Relaxed structures from a DFT study of these cases:
- Rh in place of one Co atom 0.7 Å below the Si-terminated CoSi2(111) surface
- Rh in place of one Co atom 3.8 Å below the Si-terminated CoSi2(111) surface

They can include metastable forms, forms that only their symmetry keeps from distorting, and reference structures, such as a clean host or a free molecule. Many lattices were held, and may come from another functional. Learned potentials proposed many of the starting structures, and made any amorphous part.

A slab (15 Co, 1 Rh and 32 Si atoms), relaxed in rev-vdW-DF2 with the first 12 atoms held:
48
Lattice="7.5604 0 0 -3.7802 6.5475 0 0 0 24.3" pbc="T T F"
Si 0 2.183 5.5
Si 3.78 2.183 5.5
Si -1.89 5.456 5.5
Si 1.89 5.456 5.5
Co 1.89 1.091 6.272
Co 5.67 1.091 6.272
Co 0 4.365 6.272
Co 3.78 4.365 6.272
Si 0 0 7.043
Si 3.78 0 7.043
Si -1.89 3.274 7.043
Si 1.89 3.274 7.043
Si 1.89 1.092 8.565
Si 5.671 1.091 8.568
Si 0.001 4.364 8.565
Si 3.78 4.364 8.565
Co 0.001 0 9.359
Co 3.78 0 9.359
Co -1.89 3.274 9.359
Co 1.89 3.274 9.367
Si 0 2.182 10.13
Si 3.781 2.182 10.13
Si -1.89 5.456 10.117
Si 1.89 5.457 10.13
Si 3.785 0.002 11.669
Si 7.557 0.002 11.669
Si 1.891 3.273 11.679
Si 5.671 3.269 11.669
Co -0.006 2.178 12.447
Co 3.788 2.178 12.447
Co -1.89 5.456 12.429
Co 1.891 5.464 12.447
Si 1.891 1.087 13.23
Si 5.671 1.091 13.244
Si -0.003 4.367 13.23
Si 3.784 4.366 13.23
Si 0.055 2.214 14.737
Si 3.726 2.213 14.737
Si 1.89 5.393 14.737
Si -1.89 5.456 14.737
Co 1.891 1.095 15.55
Co 3.777 4.363 15.55
Co 0.003 4.363 15.55
Rh 5.671 1.091 15.704
Si 1.89 3.274 16.254
Si -1.89 3.416 16.328
Si -3.656 6.476 16.328
Si -0.123 6.476 16.328

A slab (15 Co, 1 Rh and 32 Si atoms), relaxed in rev-vdW-DF2 with the first 12 atoms held:
48
Lattice="7.5604 0 0 -3.7802 6.5475 0 0 0 24.3" pbc="T T F"
Si 0 2.183 5.5
Si 3.78 2.183 5.5
Si -1.89 5.456 5.5
Si 1.89 5.456 5.5
Co 1.89 1.091 6.272
Co 5.67 1.091 6.272
Co 0 4.365 6.272
Co 3.78 4.365 6.272
Si 0 0 7.043
Si 3.78 0 7.043
Si -1.89 3.274 7.043
Si 1.89 3.274 7.043
Si 1.89 1.091 8.564
Si 5.67 1.097 8.562
Si -0.005 4.362 8.562
Si 3.785 4.362 8.562
Co 0.005 0.003 9.365
Co 3.774 0.003 9.365
Co -1.89 3.274 9.38
Co 1.89 3.267 9.365
Si 1.89 5.456 10.023
Si -0.003 2.184 10.147
Si 3.783 2.184 10.147
Si -1.89 5.453 10.147
Si 0.085 0.05 11.662
Si 3.693 0.05 11.662
Si 1.889 3.175 11.662
Si 5.669 3.274 11.688
Co -0.001 2.183 12.481
Co 3.779 2.183 12.481
Co -1.891 5.456 12.481
Rh 1.889 5.457 12.467
Si 1.889 1.091 13.299
Si 5.669 1.186 13.327
Si -0.083 4.318 13.327
Si 3.86 4.318 13.326
Si 0.003 2.18 14.823
Si 3.775 2.18 14.823
Si -1.892 5.46 14.823
Si 1.888 5.456 14.933
Co 1.888 1.091 15.599
Co 5.669 1.1 15.612
Co -0.01 4.36 15.612
Co 3.786 4.36 15.611
Si 0.003 0.002 16.3
Si 3.774 0.003 16.302
Si 1.888 3.267 16.301
Si 5.668 3.273 16.307
